Relaxed structures: P212121 Ag2GeO3(011) on P42/mnm MnF2(100)

1 cell of Ag2GeO3(011) on 4 of MnF2(100), with [100] along [010]; the film is strained by +4.7% and +4.0% in the plane and −6.1% along its normal. The learned potential PET-MAD placed the film on the substrate, for up to three pairs of terminations. DFT then relaxed up to 6 Å on each side of the interface, with the rest of the substrate held and the rest of the film rigid, and the same atoms of each slab alone.

The interface (32 Ag, 64 F, 16 Ge, 32 Mn and 48 O atoms), relaxed in r2SCAN+rVV10:
192
Lattice="0 4.8354 0 -13.1587 0 0 0 0 53.76" pbc="T T F"
F -9.869 1.47 6.858
F -6.579 1.47 6.858
F -3.29 1.47 6.858
F 0 1.47 6.858
Mn -11.514 2.418 7.806
Mn -8.224 2.418 7.806
Mn -4.934 2.418 7.806
Mn -1.645 2.418 7.806
F -9.869 3.366 8.754
F -6.579 3.366 8.754
F -3.29 3.366 8.754
F 0 3.366 8.754
F -11.514 0.948 9.276
F -8.224 0.948 9.276
F -4.934 0.948 9.276
F -1.645 0.948 9.276
Mn -9.869 0 10.224
Mn -6.579 0 10.224
Mn -3.29 0 10.224
Mn 0 0 10.224
F -11.514 3.887 11.172
F -8.224 3.887 11.172
F -4.934 3.887 11.172
F -1.645 3.887 11.172
F -9.869 1.47 11.694
F -6.579 1.47 11.694
F -3.29 1.47 11.694
F 0 1.47 11.694
Mn -11.514 2.418 12.642
Mn -8.224 2.418 12.642
Mn -4.934 2.418 12.642
Mn -1.645 2.418 12.642
F -9.869 3.366 13.59
F -6.579 3.366 13.59
F -3.29 3.366 13.59
F 0 3.366 13.59
F -11.514 0.948 14.111
F -8.224 0.948 14.111
F -4.934 0.948 14.111
F -1.645 0.948 14.111
Mn -9.869 0 15.059
Mn -6.579 0 15.059
Mn -3.29 0 15.059
Mn 0 0 15.059
F -11.514 3.887 16.007
F -8.224 3.887 16.007
F -4.934 3.887 16.007
F -1.645 3.887 16.007
F -9.869 1.47 16.529
F -6.579 1.47 16.529
F -3.29 1.47 16.529
F 0 1.47 16.529
Mn -11.514 2.418 17.477
Mn -8.224 2.418 17.477
Mn -4.934 2.418 17.477
Mn -1.645 2.418 17.477
F -9.869 3.366 18.425
F -6.579 3.366 18.425
F -3.29 3.366 18.425
F 0 3.366 18.425
F -11.514 0.948 18.947
F -8.224 0.948 18.947
F -4.934 0.948 18.947
F -1.645 0.948 18.947
Mn -9.869 0 19.895
Mn -6.579 0 19.895
Mn -3.29 0 19.895
Mn 0 0 19.895
F -11.521 3.884 20.812
F -8.216 3.874 20.828
F -4.941 3.868 20.828
F -1.644 3.868 20.82
F -3.289 1.432 21.399
F -0.02 1.445 21.388
F -9.869 1.462 21.365
F -6.579 1.458 21.373
Mn -11.529 2.449 22.286
Mn -8.205 2.417 22.32
Mn -4.968 2.405 22.32
Mn -1.639 2.409 22.308
F -9.86 3.416 23.144
F -3.304 3.406 23.128
F -0.028 3.452 23.19
F -6.574 3.409 23.274
F -8.242 0.989 23.822
F -4.904 0.977 23.844
F -11.515 1.068 23.786
F -1.719 1.046 23.933
Mn -3.329 4.729 24.638
Mn -9.884 4.821 24.612
Mn -13.151 0.02 24.763
Mn -6.525 4.762 24.903
F -1.732 3.704 25.419
F -11.477 4.008 25.459
F -4.794 3.799 25.598
F -8.32 3.919 25.597
O -6.706 1.335 26.404
O -0.113 0.997 26.612
Ag -2.505 1.738 26.607
Ag -8.77 1.733 26.663
O -10.601 2.426 27.245
Ge -12.014 1.567 27.692
Ag -1.328 4.384 27.795
O -4.598 0.473 28.038
Ge -6.176 1.289 28.053
Ag -9.114 4.147 28.151
O -2.895 2.994 28.44
O -11.311 0.23 28.655
O -12.964 2.661 28.745
O -5.832 2.873 28.792
Ge -4.344 3.809 28.959
O -7.442 0.644 29.104
Ge -12.082 3.877 29.719
Ag -2.3 1.218 29.876
Ag -9.166 1.925 29.905
O -0.216 4.769 30.502
O -4.035 4.327 30.596
O -10.884 3.089 30.68
Ag -7.272 4.018 30.819
Ag -1.758 3.502 31.301
Ag -5.127 1.108 31.4
Ag -12.694 1.606 31.797
O -9.018 0.745 32.009
O -3.091 2.194 32.322
O -6.583 2.461 32.318
Ag -10.707 4.403 32.71
Ge -7.941 1.613 33.054
O -1.262 0.188 33.331
Ag -4.942 3.834 33.327
O -12.296 3.064 33.5
Ge -2.506 1.415 33.748
O -8.893 2.834 33.938
O -7.192 0.441 34.18
Ge -0.43 3.83 34.394
O -3.825 0.619 34.598
Ag -11.184 1.412 34.807
O -1.674 2.601 34.825
Ge -8.138 4.028 35.042
Ag -5.405 1.969 35.423
O -9.483 0.016 35.806
O -12.944 4.638 35.786
O -7.066 3.2 36.115
Ag -3.383 4.023 36.314
Ag -10.917 3.502 36.729
Ag -1.128 1.108 36.828
Ag -8.695 1.606 37.224
O -5.018 0.745 37.436
O -12.25 2.194 37.75
O -2.584 2.461 37.746
Ag -6.708 4.403 38.137
Ge -3.942 1.613 38.482
O -10.422 0.188 38.758
Ag -0.943 3.834 38.754
O -8.297 3.064 38.928
Ge -11.665 1.415 39.176
O -4.894 2.834 39.366
O -3.193 0.441 39.608
Ge -9.59 3.83 39.821
O -12.984 0.619 40.026
Ag -7.185 1.412 40.235
O -10.834 2.601 40.252
Ge -4.139 4.028 40.47
Ag -1.406 1.969 40.85
O -5.484 0.016 41.233
O -8.945 4.638 41.214
O -3.067 3.2 41.542
Ag -12.542 4.023 41.742
Ag -6.918 3.502 42.156
Ag -10.288 1.108 42.255
Ag -4.785 1.613 42.633
O -1.151 0.783 42.977
O -11.85 2.356 43.098
O -8.248 2.21 43.17
Ag -2.838 4.443 43.626
Ag -10.054 3.71 43.929
Ge -13.086 1.481 43.981
O -6.39 0.261 44.281
O -4.504 3.094 44.287
Ge -7.66 1.447 44.618
O -12.227 0.199 44.883
O -0.651 2.638 45.126
O -8.993 0.555 45.307
Ag -2.886 1.91 45.347
Ge -5.699 3.828 45.361
O -7.048 2.701 45.731
Ag -10.625 1.663 46.076
Ge -12.977 3.913 46.114
Ag -9.226 3.783 46.813
O -5.035 4.455 46.8
Ag -3.005 4.472 46.82
O -11.598 3.292 46.957
O -1.018 4.772 46.97

The strained slab of P212121 Ag2GeO3(011) alone (32 Ag, 16 Ge and 48 O atoms), relaxed in r2SCAN+rVV10:
96
Lattice="0 4.8354 0 -13.1587 0 0 0 0 33.6" pbc="T T F"
O -0.383 0.8 6.59
O -11.048 2.346 6.628
Ag -2.465 1.664 6.672
Ag -9.059 2.062 6.811
O -7.032 2.062 6.839
Ge -12.231 1.491 7.505
Ag -1.514 4.179 7.593
O -5.073 0.273 7.912
Ge -6.392 1.413 8.281
O -3.114 2.991 8.302
Ag -9.202 4.319 8.278
O -11.433 0.22 8.513
O -13.04 2.611 8.686
Ge -4.454 3.87 9.01
O -7.615 0.703 9.344
O -5.694 2.664 9.376
Ge -12.195 3.885 9.621
Ag -2.128 1.29 9.7
Ag -9.299 2.023 9.983
O -3.849 4.605 10.466
O -0.288 4.767 10.478
O -10.996 3.171 10.643
Ag -7.332 4.043 10.966
Ag -1.812 3.497 11.351
Ag -5.182 1.103 11.45
Ag -12.749 1.601 11.847
O -9.072 0.74 12.059
O -3.145 2.189 12.372
O -6.638 2.456 12.368
Ag -10.762 4.398 12.76
Ge -7.996 1.607 13.104
O -1.317 0.183 13.38
Ag -4.997 3.829 13.377
O -12.35 3.059 13.55
Ge -2.56 1.409 13.798
O -8.948 2.829 13.988
O -7.246 0.436 14.23
Ge -0.485 3.825 14.444
O -3.879 0.614 14.648
Ag -11.239 1.407 14.857
O -1.729 2.596 14.875
Ge -8.193 4.023 15.092
Ag -5.46 1.964 15.473
O -12.998 4.633 15.836
O -9.537 0.011 15.856
O -7.121 3.195 16.165
Ag -3.437 4.018 16.364
Ag -10.972 3.497 16.779
Ag -1.183 1.103 16.878
Ag -8.75 1.601 17.274
O -5.073 0.74 17.486
O -12.305 2.189 17.8
O -2.638 2.456 17.796
Ag -6.763 4.398 18.187
Ge -3.996 1.607 18.532
O -10.476 0.183 18.808
Ag -0.997 3.829 18.804
O -8.351 3.059 18.978
Ge -11.72 1.409 19.226
O -4.949 2.829 19.416
O -3.247 0.436 19.658
Ge -9.645 3.825 19.871
O -13.039 0.614 20.076
Ag -7.24 1.407 20.285
O -10.888 2.596 20.302
Ge -4.194 4.023 20.52
Ag -1.461 1.964 20.9
O -5.538 0.011 21.283
O -8.999 4.633 21.264
O -3.122 3.195 21.592
Ag -12.597 4.018 21.792
Ag -6.973 3.497 22.206
Ag -10.342 1.103 22.306
Ag -4.839 1.607 22.683
O -1.206 0.778 23.026
O -11.904 2.351 23.148
O -8.302 2.204 23.22
Ag -2.892 4.438 23.676
Ge -13.14 1.476 24.031
Ag -10.109 3.705 23.98
O -6.445 0.256 24.331
O -4.558 3.089 24.337
Ge -7.715 1.442 24.668
O -12.281 0.193 24.933
O -0.705 2.633 25.176
O -9.048 0.55 25.357
Ag -2.941 1.905 25.397
Ge -5.753 3.823 25.411
O -7.102 2.696 25.782
Ag -10.68 1.658 26.127
Ge -13.031 3.908 26.164
O -5.089 4.45 26.85
Ag -9.28 3.777 26.863
Ag -3.059 4.467 26.87
O -11.652 3.287 27.007
O -1.073 4.767 27.02

The interface (32 Ag, 64 F, 16 Ge, 32 Mn and 48 O atoms), relaxed in r2SCAN+rVV10:
192
Lattice="0 4.8354 0 -13.1587 0 0 0 0 56" pbc="T T F"
F -9.869 1.47 7.474
F -6.579 1.47 7.474
F -3.29 1.47 7.474
F 0 1.47 7.474
Mn -11.514 2.418 8.422
Mn -8.224 2.418 8.422
Mn -4.934 2.418 8.422
Mn -1.645 2.418 8.422
F -9.869 3.366 9.37
F -6.579 3.366 9.37
F -3.29 3.366 9.37
F 0 3.366 9.37
F -11.514 0.948 9.892
F -8.224 0.948 9.892
F -4.934 0.948 9.892
F -1.645 0.948 9.892
Mn -9.869 0 10.84
Mn -6.579 0 10.84
Mn -3.29 0 10.84
Mn 0 0 10.84
F -11.514 3.887 11.788
F -8.224 3.887 11.788
F -4.934 3.887 11.788
F -1.645 3.887 11.788
F -9.869 1.47 12.309
F -6.579 1.47 12.309
F -3.29 1.47 12.309
F 0 1.47 12.309
Mn -11.514 2.418 13.257
Mn -8.224 2.418 13.257
Mn -4.934 2.418 13.257
Mn -1.645 2.418 13.257
F -9.869 3.366 14.205
F -6.579 3.366 14.205
F -3.29 3.366 14.205
F 0 3.366 14.205
F -11.514 0.948 14.727
F -8.224 0.948 14.727
F -4.934 0.948 14.727
F -1.645 0.948 14.727
Mn -9.869 0 15.675
Mn -6.579 0 15.675
Mn -3.29 0 15.675
Mn 0 0 15.675
F -11.514 3.887 16.623
F -8.224 3.887 16.623
F -4.934 3.887 16.623
F -1.645 3.887 16.623
F -9.869 1.47 17.145
F -6.579 1.47 17.145
F -3.29 1.47 17.145
F 0 1.47 17.145
Mn -11.514 2.418 18.093
Mn -8.224 2.418 18.093
Mn -4.934 2.418 18.093
Mn -1.645 2.418 18.093
F -9.869 3.366 19.041
F -6.579 3.366 19.041
F -3.29 3.366 19.041
F 0 3.366 19.041
F -11.514 0.948 19.562
F -8.224 0.948 19.562
F -4.934 0.948 19.562
F -1.645 0.948 19.562
Mn -9.869 0 20.511
Mn -6.579 0 20.511
Mn -3.29 0 20.511
Mn 0 0 20.511
F -8.235 3.862 21.444
F -4.93 3.87 21.419
F -1.64 3.877 21.434
F -11.507 3.867 21.462
F -13.146 1.438 22.036
F -9.867 1.439 22.022
F -6.578 1.43 22.022
F -3.286 1.469 21.99
Mn -8.22 2.396 22.944
Mn -4.906 2.444 22.929
Mn -1.668 2.466 22.946
Mn -11.495 2.4 22.963
F -6.574 3.452 23.721
F -13.14 3.405 23.812
F -3.304 3.487 23.825
F -9.838 3.396 23.872
F -1.675 0.998 24.406
F -4.973 1.083 24.5
F -11.453 1.026 24.584
F -8.214 1.011 24.555
Mn -0.072 0.004 25.283
Mn -6.538 4.786 25.274
Mn -3.281 0.077 25.459
Mn -9.685 4.644 25.536
F -11.514 3.741 26.054
F -7.99 3.721 26.109
F -1.68 3.735 26.113
F -4.947 3.928 26.12
Ag -11.245 1.736 27.037
O -3.052 1.325 27.164
O -0.2 0.721 27.29
O -9.689 0.326 27.695
Ag -13.132 3.425 28.001
Ag -4.342 2.767 28.101
Ge -1.722 0.911 28.175
O -7.789 2.264 28.696
Ag -10.61 3.588 29.018
Ge -8.954 1.045 29.125
O -5.639 4.197 29.069
O -2.391 4.401 29.148
O -1.008 2.007 29.431
Ge -6.98 3.406 29.811
O -10.341 1.658 30.072
Ag -4.651 0.999 30.239
O -8.282 4.605 30.158
Ge -1.786 3.302 30.41
Ag -12.108 0.44 30.727
O -3.087 2.462 31.219
O -6.557 2.609 31.288
O -0.626 4.09 31.421
Ag -10.123 3.159 31.83
Ag -4.565 3.757 32.124
Ag -7.934 1.316 32.223
Ag -2.343 0.818 32.62
O -11.825 1.679 32.832
O -5.898 0.229 33.145
O -9.39 4.798 33.141
Ag -0.356 2.856 33.533
Ge -10.748 0.811 33.877
Ag -7.749 3.425 34.15
O -4.07 2.236 34.154
O -1.944 4.195 34.323
Ge -5.313 1.009 34.571
O -11.701 4.425 34.761
O -9.999 1.982 35.003
Ge -3.238 3.429 35.217
O -6.632 1.805 35.421
Ag -0.833 1.012 35.63
O -4.481 4.658 35.648
Ge -10.946 3.231 35.865
Ag -8.213 0.455 36.246
O -12.29 2.408 36.629
O -2.592 2.621 36.609
O -9.873 4.059 36.938
Ag -6.19 3.236 37.137
Ag -0.566 3.757 37.551
Ag -3.935 1.316 37.651
Ag -11.502 0.818 38.047
O -7.826 1.679 38.259
O -1.899 0.229 38.573
O -5.391 4.798 38.569
Ag -9.515 2.856 38.96
Ge -6.749 0.811 39.304
O -0.07 2.236 39.581
Ag -3.75 3.425 39.577
O -11.104 4.195 39.751
Ge -1.314 1.009 39.999
O -7.701 4.425 40.189
O -6 1.982 40.431
Ge -12.397 3.429 40.644
O -2.633 1.805 40.849
Ag -9.992 1.012 41.058
O -0.482 4.658 41.075
Ge -6.946 3.231 41.293
Ag -4.213 0.455 41.673
O -11.752 2.621 42.037
O -8.291 2.408 42.056
O -5.874 4.059 42.365
Ag -2.191 3.236 42.565
Ag -9.725 3.757 42.979
Ag -13.095 1.316 43.078
Ag -7.609 0.793 43.459
O -3.894 1.676 43.763
O -1.458 0.034 44.011
O -11.101 0.176 43.982
Ag -5.603 2.785 44.385
Ge -2.725 0.934 44.798
Ag -12.731 3.443 44.921
O -9.28 2.152 44.977
O -7.268 4.034 45.025
Ge -10.507 0.942 45.439
O -1.979 2.191 45.84
O -3.585 4.614 45.892
Ag -5.91 0.585 46.122
Ge -8.532 3.352 46.073
O -11.794 1.801 46.217
O -9.709 4.588 46.481
Ge -2.707 3.413 46.895
Ag -0.012 0.504 47.037
O -7.843 2.563 47.439
Ag -5.861 2.777 47.662
O -1.495 4.144 47.908
O -3.846 2.729 48.036
Ag -2.704 0.984 48.51

The strained slab of P212121 Ag2GeO3(011) alone (32 Ag, 16 Ge and 48 O atoms), relaxed in r2SCAN+rVV10:
96
Lattice="0 4.8354 0 -13.1587 0 0 0 0 35.84" pbc="T T F"
Ag -1.822 3.381 6.987
O -0.663 0.291 7.512
O -3.028 1.694 7.63
Ag -11.805 0.343 7.883
O -9.812 0.178 8.064
Ag -4.487 2.915 8.5
Ge -1.807 0.978 8.643
O -7.942 2.151 9.05
O -5.88 4.211 9.297
Ag -11.766 2.986 9.427
Ge -9.129 0.921 9.456
O -0.936 2.199 9.628
O -2.55 4.602 9.7
Ge -7.157 3.345 10.096
O -10.4 1.595 10.502
Ag -4.954 1.016 10.612
O -8.39 4.552 10.552
Ge -1.791 3.345 10.729
Ag -12.075 0.357 11.138
O -3.059 2.445 11.511
O -6.556 2.584 11.549
O -0.618 4.082 11.76
Ag -10.059 3.181 12.061
Ag -4.561 3.745 12.443
Ag -7.93 1.303 12.543
Ag -2.339 0.805 12.939
O -11.821 1.666 13.151
O -5.894 0.217 13.465
O -9.386 4.785 13.46
Ag -0.352 2.843 13.852
Ge -10.744 0.799 14.196
O -4.066 2.223 14.473
Ag -7.745 3.413 14.469
O -1.94 4.182 14.643
Ge -5.309 0.997 14.891
O -11.697 4.412 15.081
O -9.995 1.97 15.323
Ge -3.234 3.417 15.536
O -6.628 1.792 15.741
Ag -0.829 0.999 15.95
O -4.477 4.646 15.967
Ge -10.942 3.218 16.185
Ag -8.208 0.442 16.565
O -12.286 2.395 16.948
O -2.588 2.608 16.928
O -9.869 4.046 17.257
Ag -6.186 3.223 17.456
Ag -0.562 3.745 17.871
Ag -3.931 1.303 17.97
Ag -11.498 0.805 18.367
O -7.822 1.666 18.579
O -1.895 0.217 18.892
O -5.387 4.785 18.888
Ag -9.511 2.843 19.28
Ge -6.745 0.799 19.624
O -0.066 2.223 19.901
Ag -3.746 3.413 19.897
O -11.1 4.182 20.07
Ge -1.309 0.997 20.318
O -7.697 4.412 20.508
O -5.996 1.97 20.75
Ge -12.393 3.417 20.964
O -2.629 1.792 21.168
Ag -9.988 0.999 21.377
O -0.478 4.646 21.395
Ge -6.942 3.218 21.612
Ag -4.209 0.442 21.993
O -8.287 2.395 22.376
O -11.748 2.608 22.356
O -5.87 4.046 22.685
Ag -2.187 3.223 22.884
Ag -9.721 3.745 23.299
Ag -13.091 1.303 23.398
Ag -7.605 0.78 23.778
O -3.89 1.664 24.083
O -1.454 0.021 24.33
O -11.097 0.164 24.302
Ag -5.599 2.772 24.704
Ge -2.721 0.921 25.117
Ag -12.727 3.43 25.241
O -9.276 2.139 25.297
O -7.264 4.021 25.345
Ge -10.503 0.93 25.758
O -1.975 2.179 26.159
O -3.581 4.601 26.212
Ag -5.906 0.573 26.441
Ge -8.528 3.339 26.392
O -11.79 1.788 26.537
O -9.705 4.576 26.8
Ge -2.703 3.401 27.215
Ag -0.008 0.491 27.356
O -7.839 2.55 27.758
Ag -5.857 2.764 27.981
O -1.491 4.131 28.228
O -3.842 2.716 28.355
Ag -2.7 0.971 28.829

The interface (32 Ag, 64 F, 16 Ge, 32 Mn and 48 O atoms), relaxed in r2SCAN+rVV10:
192
Lattice="0 4.8354 0 -13.1587 0 0 0 0 56" pbc="T T F"
F -9.869 1.47 7.302
F -6.579 1.47 7.302
F -3.29 1.47 7.302
F 0 1.47 7.302
Mn -11.514 2.418 8.25
Mn -8.224 2.418 8.25
Mn -4.934 2.418 8.25
Mn -1.645 2.418 8.25
F -9.869 3.366 9.198
F -6.579 3.366 9.198
F -3.29 3.366 9.198
F 0 3.366 9.198
F -11.514 0.948 9.72
F -8.224 0.948 9.72
F -4.934 0.948 9.72
F -1.645 0.948 9.72
Mn -9.869 0 10.668
Mn -6.579 0 10.668
Mn -3.29 0 10.668
Mn 0 0 10.668
F -11.514 3.887 11.616
F -8.224 3.887 11.616
F -4.934 3.887 11.616
F -1.645 3.887 11.616
F -9.869 1.47 12.138
F -6.579 1.47 12.138
F -3.29 1.47 12.138
F 0 1.47 12.138
Mn -11.514 2.418 13.086
Mn -8.224 2.418 13.086
Mn -4.934 2.418 13.086
Mn -1.645 2.418 13.086
F -9.869 3.366 14.034
F -6.579 3.366 14.034
F -3.29 3.366 14.034
F 0 3.366 14.034
F -11.514 0.948 14.556
F -8.224 0.948 14.556
F -4.934 0.948 14.556
F -1.645 0.948 14.556
Mn -9.869 0 15.503
Mn -6.579 0 15.503
Mn -3.29 0 15.503
Mn 0 0 15.503
F -11.514 3.887 16.452
F -8.224 3.887 16.452
F -4.934 3.887 16.452
F -1.645 3.887 16.452
F -9.869 1.47 16.973
F -6.579 1.47 16.973
F -3.29 1.47 16.973
F 0 1.47 16.973
Mn -11.514 2.418 17.921
Mn -8.224 2.418 17.921
Mn -4.934 2.418 17.921
Mn -1.645 2.418 17.921
F -9.869 3.366 18.869
F -6.579 3.366 18.869
F -3.29 3.366 18.869
F 0 3.366 18.869
F -11.514 0.948 19.391
F -8.224 0.948 19.391
F -4.934 0.948 19.391
F -1.645 0.948 19.391
Mn -9.869 0 20.339
Mn -6.579 0 20.339
Mn -3.29 0 20.339
Mn 0 0 20.339
F -11.528 3.827 21.239
F -8.231 3.811 21.206
F -4.949 3.826 21.221
F -1.619 3.806 21.179
F -9.904 1.343 21.948
F -13.15 1.428 21.865
F -6.554 1.442 21.852
F -3.314 1.366 21.963
Mn -8.224 2.371 22.733
Mn -1.619 2.419 22.735
Mn -11.557 2.452 22.794
Mn -4.971 2.513 22.828
F -3.203 3.604 23.342
F -9.865 3.488 23.48
F -6.714 3.52 23.585
F -0.041 3.496 23.687
F -11.556 1.137 24.422
F -8.156 1.085 24.441
F -5.057 1.108 24.377
F -1.552 1.115 24.424
Mn -3.28 0.111 24.909
Mn -9.894 0.044 24.973
F -4.809 3.637 25.288
Mn -6.684 4.612 25.381
Mn -0.164 4.661 25.445
F -11.434 3.808 25.803
F -1.962 3.712 25.874
F -8.508 3.795 25.935
Ag -4.178 2.264 26.723
Ag -12.222 2.119 26.897
O -6.292 4.145 27.404
O -0.134 0.399 27.492
O -3.637 0.638 27.87
Ag -7.902 2.804 28.181
Ge -5.126 4.801 28.51
O -11.455 3.449 28.736
Ag -2.138 2.257 28.758
O -9.397 1.439 28.998
Ge -12.766 4.611 29.036
O -6.082 1.16 29.422
O -4.425 3.536 29.555
Ge -10.724 2.208 29.809
O -0.96 3.858 29.867
O -12.088 1.053 30.088
Ag -8.428 4.631 30.293
Ge -5.344 2.354 30.519
Ag -2.553 0.338 30.771
O -6.681 3.23 31.238
O -10.238 2.973 31.286
O -4.225 1.523 31.542
Ag -0.603 2.455 31.681
Ag -8.167 1.912 32.123
Ag -11.537 4.353 32.223
Ag -5.945 0.015 32.619
O -2.268 3.99 32.831
O -9.5 0.604 33.145
O -12.992 0.871 33.14
Ag -3.958 2.813 33.532
Ge -1.192 0.022 33.876
Ag -11.351 2.244 34.149
O -7.672 3.433 34.153
O -5.547 1.474 34.322
Ge -8.915 4.66 34.571
O -2.144 1.244 34.76
O -0.443 3.687 35.002
Ge -6.84 2.239 35.216
O -10.234 3.864 35.42
O -8.084 1.011 35.647
Ag -4.435 4.657 35.63
Ge -1.389 2.438 35.865
Ag -11.815 0.378 36.245
O -6.195 3.048 36.608
O -2.734 3.261 36.628
O -0.317 1.61 36.937
Ag -9.792 2.433 37.136
Ag -4.168 1.912 37.551
Ag -7.538 4.353 37.65
Ag -1.946 0.015 38.047
O -11.428 3.99 38.259
O -5.501 0.604 38.572
O -8.993 0.871 38.568
Ag -13.117 2.813 38.959
Ge -10.351 0.022 39.304
Ag -7.352 2.244 39.577
O -3.673 3.433 39.58
O -1.547 1.474 39.75
Ge -4.916 4.66 39.998
O -11.304 1.244 40.188
O -9.602 3.687 40.43
Ge -2.841 2.239 40.644
O -6.235 3.864 40.848
O -4.085 1.011 41.074
Ag -0.436 4.657 41.057
Ge -10.549 2.438 41.292
Ag -7.816 0.378 41.672
O -2.196 3.048 42.036
O -11.893 3.261 42.055
O -9.476 1.61 42.364
Ag -5.793 2.433 42.564
Ag -0.169 1.912 42.978
Ag -3.538 4.353 43.078
Ag -11.193 4.811 43.557
O -7.511 3.969 43.666
O -5.04 0.837 43.948
O -1.446 0.565 44.01
Ag -9.198 2.751 44.397
Ge -6.389 4.822 44.663
Ag -3.245 2.205 44.9
O -12.893 3.331 45.163
O -10.775 1.392 45.284
Ge -1.005 4.577 45.481
O -7.322 1.226 45.566
O -5.64 3.619 45.756
Ge -12.104 2.121 46.218
O -2.415 3.882 46.214
Ag -9.392 4.717 46.353
O -0.164 0.859 46.588
Ge -6.614 2.446 46.684
Ag -3.915 0.384 46.962
O -7.97 3.262 47.431
O -5.502 1.651 47.778
O -11.558 2.583 47.788
Ag -11.608 4.746 48.056
Ag -6.824 0.029 48.259

The strained slab of P212121 Ag2GeO3(011) alone (32 Ag, 16 Ge and 48 O atoms), relaxed in r2SCAN+rVV10:
96
Lattice="0 4.8354 0 -13.1587 0 0 0 0 34.56" pbc="T T F"
Ag -4.849 2.399 6.604
Ag -0.063 2.325 6.838
O -0.114 0.157 7.11
O -6.173 4.033 7.097
O -3.699 0.792 7.455
Ag -7.758 2.762 7.93
Ge -5.062 4.819 8.198
O -11.502 3.264 8.308
Ag -2.291 2.275 8.534
O -9.274 1.425 8.67
Ge -12.728 4.519 8.678
O -6.04 1.153 9.126
O -4.357 3.59 9.304
Ge -10.674 2.135 9.413
O -0.905 3.782 9.598
O -11.954 0.899 9.736
Ag -8.448 4.581 9.999
Ge -5.29 2.357 10.217
Ag -2.482 0.298 10.489
O -10.22 2.951 10.882
O -6.643 3.207 10.929
O -4.164 1.511 11.216
Ag -0.498 2.384 11.333
Ag -8.127 1.878 11.806
Ag -11.497 4.319 11.906
Ag -5.905 4.817 12.302
O -2.228 3.957 12.514
O -9.46 0.57 12.828
O -12.953 0.837 12.823
Ag -3.918 2.779 13.215
Ge -1.152 4.824 13.559
Ag -11.312 2.21 13.832
O -7.632 3.399 13.836
O -5.507 1.44 14.005
Ge -8.875 4.626 14.254
O -2.104 1.21 14.443
O -0.403 3.653 14.685
Ge -6.8 2.206 14.899
O -10.194 3.83 15.103
O -8.044 0.977 15.33
Ag -4.395 4.623 15.313
Ge -1.349 2.404 15.548
Ag -11.775 0.345 15.928
O -6.155 3.014 16.291
O -2.694 3.227 16.311
O -0.277 1.576 16.62
Ag -9.752 2.399 16.819
Ag -4.128 1.878 17.234
Ag -7.498 4.319 17.333
Ag -1.906 4.817 17.73
O -11.388 3.957 17.942
O -5.461 0.57 18.255
O -8.954 0.837 18.251
Ag -13.078 2.779 18.642
Ge -10.312 4.824 18.987
Ag -7.313 2.21 19.26
O -3.633 3.399 19.263
O -1.508 1.44 19.433
Ge -4.876 4.626 19.681
O -11.264 1.21 19.871
O -9.562 3.653 20.113
Ge -2.801 2.206 20.327
O -6.195 3.83 20.531
Ag -0.396 4.623 20.74
O -4.045 0.977 20.757
Ge -10.509 2.404 20.975
Ag -7.776 0.345 21.355
O -2.156 3.014 21.719
O -11.854 3.227 21.738
O -9.437 1.576 22.048
Ag -5.753 2.399 22.247
Ag -0.129 1.878 22.661
Ag -3.499 4.319 22.761
Ag -11.153 4.777 23.24
O -7.472 3.935 23.349
O -5 0.803 23.631
O -1.407 0.531 23.693
Ag -9.159 2.717 24.08
Ge -6.349 4.788 24.346
Ag -3.205 2.171 24.583
O -12.853 3.297 24.846
O -10.735 1.358 24.967
O -7.282 1.192 25.249
Ge -0.965 4.544 25.165
O -5.6 3.586 25.439
Ge -12.064 2.087 25.901
O -2.376 3.848 25.897
Ag -9.352 4.683 26.036
O -0.124 0.825 26.271
Ge -6.574 2.412 26.367
Ag -3.875 0.35 26.645
O -7.931 3.228 27.114
O -5.462 1.617 27.461
O -11.518 2.549 27.471
Ag -11.568 4.712 27.74
Ag -6.784 4.831 27.942
